Relaxed structures: Pca21 ZrO2(110) on P-31m SrSb2O6(10-11)

2 cells of ZrO2(110) on 2 of SrSb2O6(10-11), with [001] along [1-210]; the film is strained by +4.0% and −3.7% in the plane and +0.4% along its normal. The learned potential PET-MAD placed the film on the substrate, for up to three pairs of terminations. DFT then relaxed up to 6 Å on each side of the interface, with the rest of the substrate held and the rest of the film rigid, and the same atoms of each slab alone.

The interface (152 O, 24 Sb, 12 Sr and 40 Zr atoms), relaxed in r2SCAN+rVV10:
228
Lattice="5.2861 0 0 0 14.0786 0 0 0 51.2" pbc="T T F"
O 3.729 3.114 6.539
O 1.086 10.154 6.539
O 4.782 0.345 6.577
O 2.139 7.385 6.577
Sb 5.244 2.027 7.231
Sb 2.601 9.067 7.231
O 0.985 3.767 7.267
O 3.628 10.806 7.267
Sr 0.146 6.207 7.595
Sr 2.789 13.246 7.595
O 1.722 1.429 7.964
O 4.365 8.469 7.964
Sb 2.661 3.19 8.189
Sb 0.018 10.229 8.189
O 3.3 5.043 8.63
O 0.657 12.082 8.63
O 4.269 2.214 8.922
O 1.625 9.253 8.922
O 0.986 6.155 9.948
O 3.629 13.195 9.948
O 1.959 3.378 10.058
O 4.602 10.417 10.058
Sb 2.644 5.191 10.516
Sb 0.001 12.23 10.516
O 3.63 6.897 10.832
O 0.987 13.937 10.832
Sr 0.02 2.183 11.162
Sr 2.663 9.222 11.162
O 4.29 4.482 11.403
O 1.647 11.521 11.403
Sb 0 6.186 11.691
Sb 2.643 13.225 11.691
O 3.294 0.98 12.13
O 0.651 8.02 12.13
O 1.647 5.215 12.259
O 4.29 12.254 12.259
O 0.996 2.102 13.441
O 3.639 9.142 13.441
O 4.636 6.337 13.57
O 1.992 13.377 13.57
Sb 2.643 1.131 14.009
Sb 0 8.171 14.009
O 3.639 2.835 14.296
O 0.996 9.874 14.296
Sr 2.643 5.147 14.589
Sr 0 12.187 14.589
O 4.29 0.42 14.881
O 1.647 7.459 14.881
Sb 0 2.124 15.168
Sb 2.643 9.163 15.168
O 0.651 3.957 15.607
O 3.294 10.997 15.607
O 1.647 1.153 15.737
O 4.29 8.192 15.737
O 3.639 5.08 16.918
O 0.996 12.119 16.918
O 4.636 2.275 17.047
O 1.992 9.314 17.047
Sb 0 4.108 17.487
Sb 2.643 11.148 17.487
O 0.996 5.812 17.774
O 3.639 12.852 17.774
Sr 2.643 1.085 18.066
Sr 0 8.124 18.066
O 1.647 3.397 18.358
O 4.29 10.437 18.358
Sb 2.643 5.101 18.646
Sb 0 12.14 18.646
O 3.294 6.934 19.085
O 0.651 13.974 19.085
O 4.29 4.13 19.214
O 1.647 11.169 19.214
O 3.639 1.017 20.396
O 0.996 8.057 20.396
O 1.992 5.252 20.525
O 4.636 12.291 20.525
Sb 0 0.046 20.964
Sb 2.643 7.086 20.964
O 0.965 1.744 21.215
O 3.659 8.798 21.285
Sr 5.191 4.053 21.504
Sr 2.764 11.113 21.609
O 4.309 6.391 21.824
O 1.636 13.403 21.826
Sb 2.611 1.048 22.095
Sb 0.026 8.089 22.149
O 0.754 9.972 22.531
O 3.1 2.881 22.597
O 4.246 0.061 22.672
O 1.679 7.115 22.703
O 0.681 3.926 23.825
O 1.822 1.097 23.931
O 4.842 8.277 24.05
O 3.961 11.148 24.09
Sb 2.289 2.94 24.465
Sb 0.32 10.095 24.455
O 3.198 4.689 24.707
Sr 5.208 14.024 24.892
O 1.313 11.782 25.073
O 3.974 2.244 25.216
O 2.013 9.361 25.177
Sr 2.28 6.976 25.28
Sb 4.885 4.027 25.488
Sb 2.98 10.98 25.863
O 0.181 5.786 26.037
O 1.117 2.864 26.117
O 4.699 9.875 26.192
O 3.864 12.625 26.408
O 4.058 3.95 27.293
O 0.839 0.54 27.727
O 2.801 10.397 27.74
O 0.934 7.664 27.821
O 3.646 7.64 27.907
O 3.643 0.868 28.128
Zr 4.986 5.923 28.109
Zr 5.096 2.343 28.174
Zr 4.889 9.274 28.19
Zr 4.769 13.119 28.197
O 0.914 4.246 28.465
O 0.345 11.271 28.534
O 2.991 12.735 29.208
O 3.281 5.645 29.288
Zr 2.298 7.584 29.519
Zr 2.256 0.584 29.604
Zr 2.119 10.989 29.72
O 0.948 2.181 29.945
O 3.643 2.595 29.887
O 0.906 9.18 29.949
O 3.567 9.395 29.919
Zr 2.212 4.083 29.951
O 0.596 6.369 30.027
O 0.423 13.542 30.068
O 3.087 0.181 31.444
O 0.875 11.308 31.45
O 0.879 4.248 31.512
O 3.055 7.16 31.464
O 3.507 11.477 31.586
Zr 4.816 2.62 31.725
O 3.544 4.45 31.705
Zr 4.826 9.684 31.694
Zr 4.857 6.085 31.827
Zr 4.864 13.08 31.849
O 0.355 7.953 32.334
O 0.381 0.912 32.351
O 2.97 2.349 32.816
O 2.97 9.389 32.816
Zr 2.217 4.241 33.33
Zr 2.217 11.281 33.33
Zr 2.205 0.6 33.465
Zr 2.205 7.639 33.465
O 0.878 5.873 33.588
O 0.878 12.912 33.588
O 0.3 3.213 33.669
O 3.535 5.996 33.7
O 0.3 10.252 33.669
O 3.535 13.036 33.7
O 0.892 0.935 35.132
O 0.892 7.975 35.132
O 3.519 1.058 35.244
O 2.941 3.717 35.161
O 3.519 8.098 35.244
O 2.941 10.756 35.161
Zr 4.848 6.329 35.367
Zr 4.848 13.368 35.367
Zr 4.86 2.689 35.5
Zr 4.86 9.728 35.5
O 0.325 4.579 36.013
O 0.325 11.619 36.013
O 2.97 6.011 36.483
O 2.97 13.05 36.483
Zr 2.217 0.863 36.996
Zr 2.217 7.902 36.996
Zr 2.205 4.261 37.132
Zr 2.205 11.3 37.132
O 0.878 2.495 37.255
O 0.3 6.874 37.336
O 0.878 9.534 37.255
O 0.3 13.914 37.336
O 3.535 2.618 37.366
O 3.535 9.657 37.366
O 2.941 0.339 38.827
O 0.892 4.597 38.799
O 2.941 7.378 38.827
O 0.892 11.636 38.799
O 3.519 4.719 38.911
O 3.519 11.759 38.911
Zr 4.848 2.951 39.033
Zr 4.848 9.99 39.033
Zr 4.86 6.35 39.166
Zr 4.86 13.389 39.166
O 0.325 1.201 39.68
O 0.325 8.24 39.68
O 2.973 2.646 40.156
O 2.973 9.686 40.156
Zr 2.18 4.538 40.605
Zr 2.18 11.577 40.605
Zr 2.221 0.874 40.746
Zr 2.221 7.914 40.746
O 0.903 6.18 40.879
O 0.903 13.219 40.879
O 0.305 3.455 40.98
O 3.552 6.291 41.05
O 0.305 10.495 40.98
O 3.552 13.33 41.05
O 0.9 1.238 42.493
O 3.518 1.321 42.543
O 3.009 4.16 42.466
O 0.9 8.278 42.493
O 3.518 8.361 42.543
O 3.009 11.2 42.466
Zr 4.914 6.602 42.816
Zr 4.914 13.642 42.816
Zr 4.848 2.968 42.933
Zr 4.848 10.007 42.933
O 0.444 4.802 43.121
O 0.444 11.841 43.121
Zr 2.201 1.228 44.164
Zr 2.184 4.625 44.213
O 3.445 6.325 44.215
Zr 2.201 8.267 44.164
Zr 2.184 11.664 44.213
O 3.445 13.364 44.215
O 0.942 2.822 44.506
O 0.942 9.862 44.506
O 0.972 6.735 44.573
O 0.972 13.774 44.573
O 3.451 2.996 44.657
O 3.451 10.035 44.657

The strained slab of Pca21 ZrO2(110) alone (80 O and 40 Zr atoms), relaxed in r2SCAN+rVV10:
120
Lattice="5.2861 0 0 0 14.0786 0 0 0 30.72" pbc="T T F"
O 4.153 4.122 6.716
O 0.967 0.731 7.158
O 0.93 7.616 7.193
O 3.299 10.487 7.229
O 3.737 0.897 7.327
O 3.711 7.641 7.33
Zr 4.969 5.886 7.5
Zr 4.985 2.545 7.559
O 1.14 4.259 7.603
Zr 4.998 13.249 7.621
Zr 4.896 9.318 7.656
O 0.598 11.347 7.656
O 3.148 12.866 8.503
O 3.457 5.689 8.832
Zr 2.313 7.583 8.845
Zr 2.341 0.735 8.864
Zr 2.326 11.017 8.901
O 3.578 2.614 9.19
O 0.911 2.29 9.325
Zr 2.134 4.191 9.301
O 0.739 6.208 9.344
O 0.999 9.26 9.255
O 3.664 9.309 9.376
O 0.497 13.591 9.38
O 3.132 0.229 10.759
O 0.893 11.371 10.779
O 0.846 4.264 10.889
O 2.99 7.135 10.858
O 3.53 11.494 10.905
Zr 4.811 2.619 11.089
O 3.532 4.424 11.068
Zr 4.891 9.741 11.064
Zr 4.805 6.091 11.154
Zr 4.868 13.088 11.2
O 0.344 7.942 11.616
O 0.402 0.91 11.69
O 2.97 2.355 12.159
O 2.97 9.394 12.159
Zr 2.217 4.247 12.673
Zr 2.217 11.286 12.673
Zr 2.205 0.605 12.809
Zr 2.205 7.644 12.809
O 0.878 5.878 12.931
O 0.878 12.917 12.931
O 0.3 3.218 13.012
O 3.534 6.002 13.043
O 0.3 10.258 13.012
O 3.534 13.041 13.043
O 0.892 0.941 14.475
O 2.941 3.722 14.504
O 0.892 7.98 14.475
O 2.941 10.762 14.504
O 3.519 1.064 14.587
O 3.519 8.103 14.587
Zr 4.848 6.335 14.71
Zr 4.848 13.374 14.71
Zr 4.86 2.694 14.843
Zr 4.86 9.733 14.843
O 0.325 4.585 15.357
O 0.325 11.624 15.357
O 2.97 6.016 15.826
O 2.97 13.055 15.826
Zr 2.217 0.868 16.34
Zr 2.217 7.908 16.34
Zr 2.205 4.266 16.475
Zr 2.205 11.306 16.475
O 0.878 2.5 16.598
O 0.878 9.539 16.598
O 3.534 2.623 16.709
O 0.3 6.88 16.679
O 3.534 9.663 16.709
O 0.3 13.919 16.679
O 0.892 4.602 18.142
O 0.892 11.641 18.142
O 2.941 0.344 18.171
O 2.941 7.383 18.171
O 3.519 4.725 18.254
O 3.519 11.764 18.254
Zr 4.848 2.956 18.377
Zr 4.848 9.995 18.377
Zr 4.86 6.355 18.51
Zr 4.86 13.395 18.51
O 0.325 1.206 19.023
O 0.325 8.246 19.023
O 2.973 2.652 19.5
O 2.973 9.691 19.5
Zr 2.18 4.543 19.948
Zr 2.18 11.583 19.948
Zr 2.221 0.88 20.089
Zr 2.221 7.919 20.089
O 0.903 6.185 20.222
O 0.903 13.224 20.222
O 0.305 3.461 20.323
O 0.305 10.5 20.323
O 3.552 6.296 20.393
O 3.552 13.336 20.393
O 0.9 1.244 21.836
O 3.009 4.166 21.809
O 0.9 8.283 21.836
O 3.009 11.205 21.809
O 3.518 1.327 21.887
O 3.518 8.366 21.887
Zr 4.914 6.608 22.159
Zr 4.914 13.647 22.159
Zr 4.848 2.973 22.276
Zr 4.848 10.012 22.276
O 0.444 4.807 22.464
O 0.444 11.846 22.464
Zr 2.201 1.233 23.508
Zr 2.201 8.273 23.508
Zr 2.184 4.63 23.556
O 3.445 6.33 23.558
Zr 2.184 11.67 23.556
O 3.445 13.369 23.558
O 0.942 2.828 23.849
O 0.942 9.867 23.849
O 0.971 6.74 23.916
O 0.971 13.779 23.916
O 3.451 3.001 24
O 3.451 10.041 24

The interface (152 O, 24 Sb, 12 Sr and 40 Zr atoms), relaxed in r2SCAN+rVV10:
228
Lattice="5.2861 0 0 0 14.0786 0 0 0 51.84" pbc="T T F"
O 3.729 3.114 6.517
O 1.086 10.154 6.517
O 4.782 0.345 6.555
O 2.139 7.385 6.555
Sb 5.244 2.027 7.209
O 0.985 3.767 7.245
Sb 2.601 9.067 7.209
O 3.628 10.806 7.245
Sr 0.146 6.207 7.573
Sr 2.789 13.246 7.573
O 1.722 1.429 7.942
O 4.365 8.469 7.942
Sb 2.661 3.19 8.167
Sb 0.018 10.229 8.167
O 3.3 5.043 8.608
O 0.657 12.082 8.608
O 4.269 2.214 8.9
O 1.625 9.253 8.9
O 0.986 6.155 9.926
O 3.629 13.195 9.926
O 1.959 3.378 10.036
O 4.602 10.417 10.036
Sb 2.644 5.191 10.494
Sb 0.001 12.23 10.494
O 3.63 6.897 10.81
O 0.987 13.937 10.81
Sr 0.02 2.183 11.139
Sr 2.663 9.222 11.139
O 4.29 4.482 11.381
O 1.647 11.521 11.381
Sb 0 6.186 11.669
Sb 2.643 13.225 11.669
O 3.294 0.98 12.108
O 0.651 8.02 12.108
O 1.647 5.215 12.237
O 4.29 12.254 12.237
O 0.996 2.102 13.418
O 3.639 9.142 13.418
O 4.636 6.337 13.548
O 1.992 13.377 13.548
Sb 2.643 1.131 13.987
Sb 0 8.171 13.987
O 3.639 2.835 14.274
O 0.996 9.874 14.274
Sr 2.643 5.147 14.567
Sr 0 12.187 14.567
O 4.29 0.42 14.859
O 1.647 7.459 14.859
Sb 0 2.124 15.146
Sb 2.643 9.163 15.146
O 0.651 3.957 15.585
O 3.294 10.997 15.585
O 1.647 1.153 15.715
O 4.29 8.192 15.715
O 3.639 5.08 16.896
O 0.996 12.119 16.896
O 4.636 2.275 17.026
O 1.992 9.314 17.026
Sb 0 4.108 17.465
Sb 2.643 11.148 17.465
O 0.996 5.812 17.752
O 3.639 12.852 17.752
Sr 2.643 1.085 18.044
Sr 0 8.124 18.044
O 1.647 3.397 18.336
O 4.29 10.437 18.336
Sb 2.643 5.101 18.624
Sb 0 12.14 18.624
O 3.294 6.934 19.063
O 0.651 13.974 19.063
O 4.29 4.13 19.192
O 1.647 11.169 19.192
O 3.639 1.017 20.374
O 0.996 8.057 20.374
O 1.992 5.252 20.503
O 4.636 12.291 20.503
Sb 0 0.046 20.942
Sb 2.643 7.086 20.942
O 3.617 8.779 21.198
O 1.021 1.761 21.258
Sr 2.576 11.078 21.496
Sr 0.079 4.084 21.583
O 4.284 6.35 21.774
O 1.659 13.423 21.811
Sb 2.664 1.041 22.129
Sb 5.261 8.063 22.066
O 0.51 9.907 22.545
O 3.404 2.894 22.615
O 1.608 7.073 22.637
O 4.323 0.09 22.687
O 3.392 10.925 23.813
O 4.528 8.109 23.902
O 2.082 1.212 24.004
O 1.158 4.056 24.084
Sb 5.025 9.963 24.402
Sb 2.809 3.034 24.495
O 0.642 11.702 24.77
Sr 2.506 7.015 24.926
O 3.876 4.714 24.983
O 1.4 9.294 25.21
Sr 5.256 14.054 25.152
Sb 2.343 11.035 25.524
O 4.352 2.308 25.585
Sb 0.258 4.022 25.913
O 3.888 9.79 26.017
O 3.038 12.78 25.951
O 1.783 2.699 26.174
O 1.377 5.477 26.513
O 3.541 7.229 27.168
O 4.424 0.286 27.513
O 1.934 10.938 27.462
O 4.58 3.992 27.668
Zr 3.301 2.018 27.785
Zr 3.095 9.107 27.944
Zr 2.987 5.502 28.036
Zr 3.198 12.779 28.085
O 1.302 8.215 28.231
O 1.906 0.693 28.31
O 4.339 11.061 28.313
O 2.084 3.662 28.526
O 4.264 1.928 29.591
O 1.78 5.886 29.631
O 1.765 12.645 29.615
O 4.434 5.924 29.671
O 4.005 8.681 29.673
Zr 0.561 0.554 29.892
Zr 0.534 4.105 29.883
Zr 0.537 7.618 29.934
Zr 0.326 11.173 29.877
O 4.401 13.1 29.88
O 1.417 9.555 30.408
O 1.335 2.381 30.575
O 3.945 3.915 31.057
O 3.922 10.914 31.076
Zr 3.178 5.783 31.488
Zr 3.171 2.149 31.64
Zr 3.095 12.799 31.552
O 1.809 0.332 31.706
O 1.811 7.424 31.737
Zr 3.137 9.164 31.666
O 1.25 4.718 31.801
O 4.455 0.535 31.865
O 4.473 7.517 31.861
O 1.205 11.769 31.88
O 1.828 2.477 33.3
O 3.877 5.258 33.329
O 1.828 9.516 33.3
O 3.877 12.297 33.329
O 4.456 2.599 33.413
O 4.456 9.639 33.413
Zr 0.498 0.831 33.535
Zr 0.498 7.87 33.535
Zr 0.51 4.23 33.668
Zr 0.51 11.269 33.668
O 1.262 6.121 34.182
O 1.262 13.16 34.182
O 3.906 0.512 34.651
O 3.906 7.552 34.651
Zr 3.153 2.404 35.165
Zr 3.153 9.443 35.165
Zr 3.141 5.802 35.3
Zr 3.141 12.841 35.3
O 1.814 4.036 35.423
O 1.814 11.075 35.423
O 1.236 1.376 35.504
O 4.471 4.159 35.535
O 1.236 8.415 35.504
O 4.471 11.199 35.535
O 3.877 1.88 36.996
O 1.828 6.138 36.967
O 3.877 8.919 36.996
O 1.828 13.177 36.967
O 4.456 6.261 37.079
O 4.456 13.3 37.079
Zr 0.498 4.492 37.202
Zr 0.498 11.531 37.202
Zr 0.51 0.852 37.335
Zr 0.51 7.891 37.335
O 1.262 2.742 37.848
O 1.262 9.782 37.848
O 3.906 4.173 38.318
O 3.906 11.213 38.318
Zr 3.153 6.065 38.831
Zr 3.153 13.105 38.831
Zr 3.141 2.424 38.967
Zr 3.141 9.463 38.967
O 1.814 0.657 39.09
O 1.814 7.697 39.09
O 4.471 0.781 39.201
O 1.236 5.037 39.171
O 4.471 7.82 39.201
O 1.236 12.076 39.171
O 1.823 2.77 40.621
O 1.823 9.809 40.621
O 4.458 2.884 40.732
O 3.881 5.546 40.661
O 4.458 9.924 40.732
O 3.881 12.585 40.661
Zr 0.487 1.112 40.827
Zr 0.487 8.152 40.827
Zr 0.474 4.565 40.968
Zr 0.474 11.604 40.968
O 1.226 6.436 41.562
O 1.226 13.475 41.562
O 3.882 0.777 41.962
O 3.882 7.817 41.962
Zr 3.155 2.701 42.463
Zr 3.155 9.741 42.463
O 1.161 1.749 42.8
O 1.835 4.364 42.764
Zr 3.131 6.162 42.828
O 1.161 8.788 42.8
O 1.835 11.404 42.764
Zr 3.131 13.202 42.828
O 4.451 4.434 42.876
O 4.451 11.473 42.876
O 3.784 2.09 44.229
O 3.784 9.129 44.229
Zr 0.554 4.848 44.346
Zr 0.554 11.887 44.346
O 1.771 6.488 44.415
O 1.771 13.527 44.415
Zr 0.299 1.296 44.486
O 4.5 6.439 44.47
Zr 0.299 8.335 44.486
O 4.5 13.478 44.47
O 0.774 3.119 45.319
O 0.774 10.158 45.319

The strained slab of Pca21 ZrO2(110) alone (80 O and 40 Zr atoms), relaxed in r2SCAN+rVV10:
120
Lattice="5.2861 0 0 0 14.0786 0 0 0 32" pbc="T T F"
O 3.432 0.155 6.93
O 3.432 7.195 6.93
Zr 2.975 1.97 7.758
O 4.431 3.814 7.845
O 1.876 3.862 7.787
Zr 2.975 9.01 7.758
O 1.876 10.901 7.787
O 4.431 10.853 7.845
Zr 3.209 5.458 7.895
Zr 3.209 12.497 7.895
O 1.163 1.189 8.034
O 1.163 8.228 8.034
O 3.832 1.514 9.45
Zr 0.508 4.135 9.427
O 1.833 5.865 9.375
O 3.832 8.553 9.45
Zr 0.508 11.174 9.427
O 1.833 12.904 9.375
O 4.496 5.942 9.477
O 4.496 12.981 9.477
Zr 0.532 0.559 9.786
Zr 0.532 7.598 9.786
O 1.262 2.485 10.297
O 1.262 9.524 10.297
O 3.88 3.87 10.681
O 3.88 10.909 10.681
Zr 3.141 5.743 11.279
Zr 3.141 12.783 11.279
Zr 3.148 2.151 11.419
Zr 3.148 9.191 11.419
O 1.839 0.377 11.521
O 1.839 7.417 11.521
O 4.488 0.491 11.632
O 1.252 4.758 11.59
O 4.488 7.53 11.632
O 1.252 11.798 11.59
O 1.848 2.486 13.05
O 1.848 9.525 13.05
O 3.897 5.267 13.078
O 3.897 12.307 13.078
O 4.476 2.609 13.162
O 4.476 9.648 13.162
Zr 0.518 0.84 13.284
Zr 0.518 7.88 13.284
Zr 0.53 4.239 13.418
Zr 0.53 11.279 13.418
O 1.282 6.13 13.931
O 1.282 13.169 13.931
O 3.926 0.522 14.4
O 3.926 7.561 14.4
Zr 3.173 2.413 14.914
Zr 3.173 9.453 14.914
Zr 3.161 5.811 15.05
Zr 3.161 12.851 15.05
O 1.834 4.045 15.172
O 1.834 11.084 15.172
O 1.256 1.385 15.254
O 4.491 4.168 15.284
O 1.256 8.425 15.254
O 4.491 11.208 15.284
O 3.897 1.889 16.745
O 1.848 6.147 16.716
O 3.897 8.928 16.745
O 1.848 13.186 16.716
O 4.476 6.27 16.829
O 4.476 13.309 16.829
Zr 0.518 4.501 16.951
Zr 0.518 11.541 16.951
Zr 0.53 0.861 17.084
Zr 0.53 7.9 17.084
O 1.282 2.751 17.598
O 1.282 9.791 17.598
O 3.926 4.183 18.067
O 3.926 11.222 18.067
Zr 3.173 6.074 18.581
Zr 3.173 13.114 18.581
Zr 3.161 2.433 18.717
Zr 3.161 9.472 18.717
O 1.834 0.667 18.839
O 1.834 7.706 18.839
O 1.256 5.046 18.92
O 1.256 12.086 18.92
O 4.491 0.79 18.951
O 4.491 7.829 18.951
O 1.843 2.779 20.37
O 3.9 5.555 20.411
O 1.843 9.818 20.37
O 3.9 12.594 20.411
O 4.478 2.893 20.482
O 4.478 9.933 20.482
Zr 0.507 1.121 20.576
Zr 0.507 8.161 20.576
Zr 0.494 4.574 20.718
Zr 0.494 11.613 20.718
O 1.245 6.445 21.311
O 1.245 13.484 21.311
O 3.902 0.787 21.712
O 3.902 7.826 21.712
Zr 3.175 2.71 22.212
Zr 3.175 9.75 22.212
O 1.181 1.758 22.55
O 1.855 4.373 22.514
O 1.181 8.797 22.55
O 1.855 11.413 22.514
O 4.471 4.443 22.626
Zr 3.151 6.171 22.578
O 4.471 11.482 22.626
Zr 3.151 13.211 22.578
O 3.804 2.099 23.979
O 3.804 9.139 23.979
Zr 0.574 4.857 24.096
Zr 0.574 11.896 24.096
Zr 0.319 1.305 24.236
O 4.52 6.448 24.22
O 1.791 6.497 24.164
Zr 0.319 8.344 24.236
O 1.791 13.536 24.164
O 4.52 13.487 24.22
O 0.794 3.128 25.069
O 0.794 10.167 25.069
